Relaxed point defects in CaTiTeO6 (P312)

Each is one defect in a periodic cell, named by the atoms that it adds and removes. Nearby atoms may have rearranged, and its site needn't be the most stable one. Unless it was free, the lattice is the bulk crystal's, which may come from another functional.

Na in place of one Ca atom (Ca7NaO48Te8Ti8, charge +1), loosely relaxed in r2SCAN:
72
Lattice="0 0 10.0127 5.1603 8.938 0 -5.1603 8.938 0" pbc="T T T"
Ca -0.023 8.959 0.034
Ca 2.578 13.4 0.046
Na 5.053 8.962 0.099
Ca -2.529 13.39 0.101
O 0.658 4.515 1.433
O -1.598 6.112 1.43
O 0.909 7.267 1.415
O -1.938 8.968 1.433
O 3.184 8.963 1.4
O 0.983 10.589 1.421
O -1.634 11.694 1.439
O 3.499 11.744 1.442
O 0.646 13.411 1.436
O -1.595 15.022 1.432
O 0.95 16.148 1.415
O -4.168 10.624 1.458
Ti 2.584 7.455 2.417
Ti 0.012 2.971 2.474
Te -0.012 5.969 2.508
Ti -2.61 7.449 2.457
Te -2.595 10.421 2.524
Te 2.583 10.418 2.482
Ti -0.01 11.892 2.511
Te 0.008 14.887 2.497
O -0.947 16.178 3.545
O -0.63 4.504 3.584
O 1.574 6.175 3.56
O -0.961 7.256 3.57
O -3.258 8.96 3.577
O 1.958 8.959 3.567
O -0.988 10.548 3.58
O 4.167 10.591 3.557
O -3.499 11.742 3.589
O 1.625 11.679 3.572
O -0.642 13.424 3.571
O 1.584 15.056 3.586
Ca 2.579 4.575 4.919
Ca 0.103 8.875 4.93
Ca 5.097 8.906 4.928
Ca 2.555 13.34 4.871
O -1.611 11.81 6.317
O -1.503 5.947 6.365
O 3.21 8.948 6.45
O -4.125 10.61 6.39
O 0.979 10.603 6.403
O 3.493 11.7 6.38
O 0.683 13.512 6.424
O -1.576 15.099 6.445
O 0.957 7.18 6.477
O -4.218 7.35 6.497
O -1.953 8.876 6.528
O 0.813 4.41 6.557
Ti -2.467 7.166 7.298
Te -2.476 10.492 7.304
Ti -0.113 2.912 7.423
Te 2.539 10.399 7.494
Ti 0.076 12.002 7.464
Te -0.008 14.948 7.523
Te 0.108 5.879 7.566
Ti 2.613 7.455 7.589
O -0.972 10.629 8.448
O -3.51 6.114 8.525
O -0.965 7.192 8.523
O 4.122 10.601 8.535
O 1.646 11.756 8.533
O -0.656 4.442 8.561
O 1.852 8.971 8.564
O -0.642 13.451 8.559
O -0.933 16.205 8.611
O 1.641 6.093 8.66
O -3.599 11.509 8.723
O -3.461 9.99 8.915

Na in place of one Ca atom (Ca7NaO48Te8Ti8, atomic moments summing to 0.9 μB), loosely relaxed in r2SCAN:
72
Lattice="0 0 10.0127 5.1603 8.938 0 -5.1603 8.938 0" pbc="T T T"
Ca -2.575 4.466 0.004
Ca -0.026 8.957 0.007
Na 5.039 8.969 0.077
Ca -2.549 13.372 0.061
O 0.657 4.505 1.445
O -1.597 6.109 1.434
O 0.911 7.258 1.415
O -1.94 8.965 1.442
O 3.185 8.96 1.4
O 0.974 10.58 1.415
O -1.655 11.695 1.445
O 3.494 11.748 1.449
O 0.651 13.405 1.428
O -1.596 15.012 1.425
O 0.953 16.146 1.418
O -4.198 10.602 1.51
Ti 2.587 7.446 2.414
Ti 0.005 2.972 2.498
Te -0.01 5.963 2.512
Ti -2.608 7.445 2.466
Te -2.604 10.415 2.536
Te 2.574 10.415 2.476
Ti -0.018 11.889 2.496
Te 0.009 14.88 2.489
O -0.944 16.174 3.536
O -0.639 4.508 3.594
O 1.584 6.161 3.557
O -0.95 7.261 3.566
O -3.262 8.95 3.584
O 1.956 8.951 3.556
O -0.987 10.546 3.572
O 4.145 10.596 3.567
O -3.496 11.746 3.602
O 1.611 11.673 3.563
O -0.644 13.419 3.562
O 1.588 15.041 3.579
Ca 0.119 8.885 4.949
Ca 2.535 13.308 4.906
Ca 2.601 4.559 4.957
Ca 5.079 8.919 4.95
O 0.932 1.687 6.348
O -1.483 5.917 6.341
O -1.544 11.79 6.298
O -1.865 8.789 6.393
O 3.196 8.962 6.444
O 0.983 10.609 6.4
O 3.483 11.717 6.393
O 0.711 13.536 6.436
O -1.559 15.114 6.436
O 0.973 7.172 6.462
O -4.209 7.368 6.481
O 0.835 4.413 6.564
Ti -2.438 7.17 7.233
Te -2.474 10.415 7.292
Ti -0.083 2.887 7.437
Te 2.536 10.431 7.499
Ti 0.021 11.979 7.486
Te 0.016 14.953 7.519
Te 0.119 5.877 7.562
Ti 2.625 7.472 7.577
O -3.494 6.149 8.521
O -0.957 7.209 8.493
O -0.904 10.644 8.502
O 4.106 10.591 8.55
O 1.656 11.774 8.538
O -0.651 4.47 8.567
O 1.849 8.976 8.557
O -0.65 13.476 8.562
O -0.922 16.218 8.598
O 1.648 6.111 8.661
O 1.454 2.603 8.79
O -3.513 10.088 9.062

Na in place of one Ca atom (Ca15NaO96Te16Ti16, charge -1), loosely relaxed in r2SCAN:
144
Lattice="-7.7405 4.469 10.0127 7.7405 -4.469 10.0127 -2.5802 13.407 0" pbc="T T T"
O -1.595 6.115 1.443
O -1.924 8.953 1.447
O -1.621 11.688 1.435
Ti 0.004 2.96 2.47
Te -0.002 5.947 2.509
Ti -2.581 7.442 2.515
Te -2.57 10.426 2.512
O 1.919 0.032 3.561
O -0.988 1.645 3.561
O 1.646 2.793 3.583
O -0.649 4.493 3.572
O -3.574 6.112 3.577
O -0.934 7.249 3.578
O -3.232 8.964 3.579
O -0.98 10.582 3.582
O -3.51 11.73 3.563
Ca -0.002 0.003 4.993
Ca -2.576 4.461 5.004
Ca 2.574 4.472 5.007
Ca 0.01 8.938 5.009
O 3.23 0.034 6.438
O 0.984 1.651 6.445
O -1.643 2.788 6.446
O 3.509 2.787 6.44
O -4.493 4.496 6.432
O 0.657 4.497 6.445
O -1.585 6.122 6.436
O -4.218 7.255 6.435
O 0.946 7.253 6.442
O -1.92 8.977 6.436
O -4.176 10.59 6.442
O 0.988 10.597 6.44
O -1.654 11.731 6.441
O -4.506 13.439 6.447
O -6.753 15.064 6.447
Te 5.166 -2.971 7.508
Ti 2.577 -1.488 7.503
Te 2.577 1.491 7.51
Ti -5.174 2.992 7.547
Ti -0.002 2.982 7.513
Te -5.153 5.951 7.501
Te 0.009 5.966 7.505
Ti -2.575 7.452 7.5
Ti 2.6 7.454 7.546
Te -2.583 10.429 7.506
Ti -5.166 11.918 7.511
Te -5.17 14.9 7.51
O 4.213 -1.674 8.572
O 1.917 0.033 8.575
O -0.992 1.649 8.576
O 4.169 1.644 8.574
O -3.51 2.788 8.589
O 1.644 2.787 8.581
O -5.77 4.498 8.58
O -0.659 4.507 8.571
O 4.505 4.485 8.571
O -3.554 6.128 8.567
O 1.589 6.116 8.586
O 4.202 7.219 8.582
O -6.07 7.27 8.561
O -0.932 7.261 8.571
O -3.238 8.971 8.572
O 1.899 8.982 8.564
O -6.15 10.587 8.575
O -0.992 10.591 8.574
O -3.517 11.725 8.577
O -5.819 13.436 8.579
O -8.728 15.028 8.562
Ca -0.002 0.001 10.013
Ca 5.159 -0.003 10.014
Na -7.737 4.471 10.015
Ca -2.58 4.479 10.014
Ca 2.587 4.471 10.014
Ca -5.159 8.931 10.013
Ca 0.002 8.941 10.013
Ca -7.749 13.402 10.013
O 0.987 1.652 11.45
O -1.644 2.79 11.448
O -6.732 6.158 11.446
O 0.932 7.257 11.442
O -7.082 8.972 11.441
O 3.195 8.965 11.445
O -4.173 10.589 11.447
O -6.75 15.053 11.438
O 6.071 -1.667 11.463
O 3.233 0.032 11.453
O 3.512 2.788 11.455
O -4.477 4.514 11.465
O 0.657 4.501 11.452
O -1.587 6.123 11.459
O 3.569 6.091 11.466
O -4.212 7.263 11.456
O -1.919 8.974 11.453
O 0.975 10.595 11.454
O -6.813 11.725 11.456
O -1.651 11.73 11.453
O -4.505 13.441 11.451
Ti 2.577 -1.487 12.524
Te -2.588 1.496 12.516
Te 2.577 1.491 12.52
Ti -0.003 2.984 12.516
Te -5.164 5.968 12.522
Te 0.011 5.965 12.524
Ti -2.575 7.452 12.526
Ti 2.596 7.46 12.483
Te -2.583 10.43 12.517
Te 2.575 10.419 12.519
Ti -5.164 11.918 12.514
Ti -7.758 16.392 12.481
O 4.218 -1.686 13.587
O 1.914 0.036 13.586
O -0.991 1.651 13.58
O -3.52 2.785 13.58
O 1.642 2.79 13.585
O -0.656 4.502 13.584
O -3.566 6.127 13.589
O 1.596 6.125 13.584
O -0.93 7.26 13.59
O -3.239 8.975 13.587
O 1.918 8.967 13.594
O -6.147 10.589 13.582
O -0.995 10.593 13.589
O -3.518 11.729 13.582
O -5.816 13.436 13.581
Ca -2.583 4.457 15.016
Ca 2.572 4.474 15.02
Ca 0.009 8.947 15.024
Ca -2.583 13.407 15.034
O -1.646 2.793 16.446
O -4.177 10.584 16.445
O 0.987 1.644 16.464
O 0.654 4.493 16.456
O -1.593 6.113 16.451
O 0.933 7.255 16.456
O -1.929 8.963 16.451
O -1.648 11.73 16.466
O -4.498 13.439 16.466
Te 0 5.946 17.516
Ti -2.581 7.442 17.514
Te -2.59 10.426 17.517
Ti -0.002 2.959 17.557
O -1.006 1.689 18.594
O -0.657 4.502 18.598
O -0.935 7.25 18.581

Na in place of one Ca atom (Ca7NaO48Te8Ti8, charge +1), loosely relaxed in HSE06:
72
Lattice="0 0 10.0127 5.1603 8.938 0 -5.1603 8.938 0" pbc="T T T"
Ca -0.012 8.955 0.043
Na 5.047 8.961 0.109
Ca -2.522 13.408 0.121
Ca 2.58 13.397 0.054
O 0.651 4.512 1.442
O -1.592 6.116 1.437
O 0.914 7.255 1.425
O -1.94 8.971 1.444
O 3.167 8.963 1.417
O 0.985 10.596 1.431
O 0.642 13.415 1.445
O -1.587 15.03 1.447
O 0.963 16.137 1.431
O -4.163 10.634 1.478
O -1.633 11.693 1.451
O 3.5 11.738 1.455
Ti 2.584 7.456 2.427
Ti 0.013 2.969 2.481
Te -0.01 5.964 2.508
Ti -2.605 7.449 2.461
Te -2.592 10.422 2.529
Te 2.579 10.419 2.486
Ti -0.01 11.897 2.513
Te 0.012 14.888 2.502
O -0.946 16.174 3.539
O -0.626 4.505 3.577
O 1.573 6.17 3.553
O -0.955 7.248 3.563
O -3.242 8.96 3.575
O 1.957 8.961 3.561
O -0.989 10.559 3.575
O 4.159 10.594 3.553
O -3.501 11.735 3.586
O 1.623 11.681 3.564
O -0.638 13.428 3.563
O 1.585 15.058 3.581
Ca 2.576 4.569 4.911
Ca 0.105 8.875 4.916
Ca 5.104 8.902 4.92
Ca 2.559 13.339 4.861
O -1.61 11.807 6.32
O -1.503 5.953 6.372
O -4.121 10.632 6.394
O 0.987 10.605 6.402
O 3.497 11.695 6.383
O 0.676 13.502 6.427
O -1.579 15.095 6.446
O 0.955 7.18 6.48
O -4.218 7.326 6.498
O 3.211 8.944 6.454
O 0.798 4.42 6.552
O -1.982 8.879 6.564
Ti -2.471 7.15 7.298
Te -2.483 10.504 7.308
Ti -0.12 2.921 7.419
Te 2.541 10.396 7.485
Ti 0.082 11.996 7.463
Te -0.013 14.937 7.515
Te 0.108 5.882 7.562
Ti 2.614 7.452 7.582
O -0.98 10.638 8.439
O -0.652 4.445 8.546
O -3.517 6.107 8.508
O -0.964 7.18 8.509
O 1.86 8.972 8.55
O 4.117 10.612 8.517
O 1.648 11.747 8.518
O -0.637 13.446 8.545
O 1.638 6.095 8.65
O -0.94 16.186 8.595
O -3.592 11.522 8.718
O -3.47 10.019 8.907

Na in place of one Ca atom (Ca7NaO48Te8Ti8, atomic moments summing to 0.8 μB), loosely relaxed in HSE06:
72
Lattice="0 0 10.0127 5.1603 8.938 0 -5.1603 8.938 0" pbc="T T T"
Ca 0.027 8.938 0.02
Ca -2.562 13.408 0.032
Ca 2.558 13.415 0.024
Na 5.057 8.935 0.092
O 0.648 4.512 1.436
O -1.589 6.125 1.433
O 0.925 7.253 1.436
O -1.943 8.98 1.415
O 3.161 8.964 1.44
O -4.16 10.645 1.429
O 0.974 10.598 1.449
O -1.64 11.722 1.449
O 0.956 16.137 1.439
O 3.486 11.739 1.454
O 0.642 13.422 1.458
O -1.594 15.034 1.463
Ti 0.001 2.973 2.457
Te -0.008 5.964 2.508
Ti -2.607 7.45 2.457
Ti 2.585 7.455 2.465
Te -2.599 10.432 2.496
Te 2.566 10.425 2.503
Ti -0.014 11.911 2.516
Te 0.002 14.89 2.515
O -3.25 8.968 3.539
O 4.162 10.596 3.545
O -0.644 4.502 3.558
O 1.574 6.149 3.561
O -0.953 7.257 3.552
O 1.937 8.969 3.58
O -1.005 10.574 3.558
O -3.524 11.719 3.576
O 1.626 11.703 3.576
O -0.649 13.434 3.579
O 1.589 15.058 3.582
O -0.938 16.192 3.555
Ca 2.597 13.356 4.949
Ca 2.554 4.522 4.965
Ca 0.036 8.92 4.964
Ca 5.124 8.947 4.958
O -1.556 6.093 6.404
O 1.001 10.607 6.431
O -1.618 11.749 6.383
O 3.529 11.722 6.444
O 0.661 13.464 6.44
O -1.576 15.074 6.442
O 0.661 4.484 6.47
O 0.958 7.236 6.453
O -1.95 8.969 6.454
O 3.248 8.973 6.469
O -4.19 10.529 6.492
O 0.923 16.26 6.491
Ti -2.525 7.35 7.371
Te -2.555 10.496 7.435
Te 0.051 5.949 7.517
Te 2.584 10.435 7.503
Ti 0.035 11.946 7.476
Te -0.01 14.911 7.523
Ti -0.024 2.971 7.583
Ti 2.614 7.464 7.552
O -0.945 7.253 8.526
O -1.011 10.564 8.528
O -3.474 11.751 8.533
O 1.629 15.038 8.507
O -0.655 4.518 8.579
O 1.605 6.131 8.599
O -3.31 8.978 8.591
O 1.908 8.986 8.554
O 4.141 10.649 8.588
O 1.628 11.729 8.554
O -0.634 13.425 8.561
O -0.954 16.161 8.592
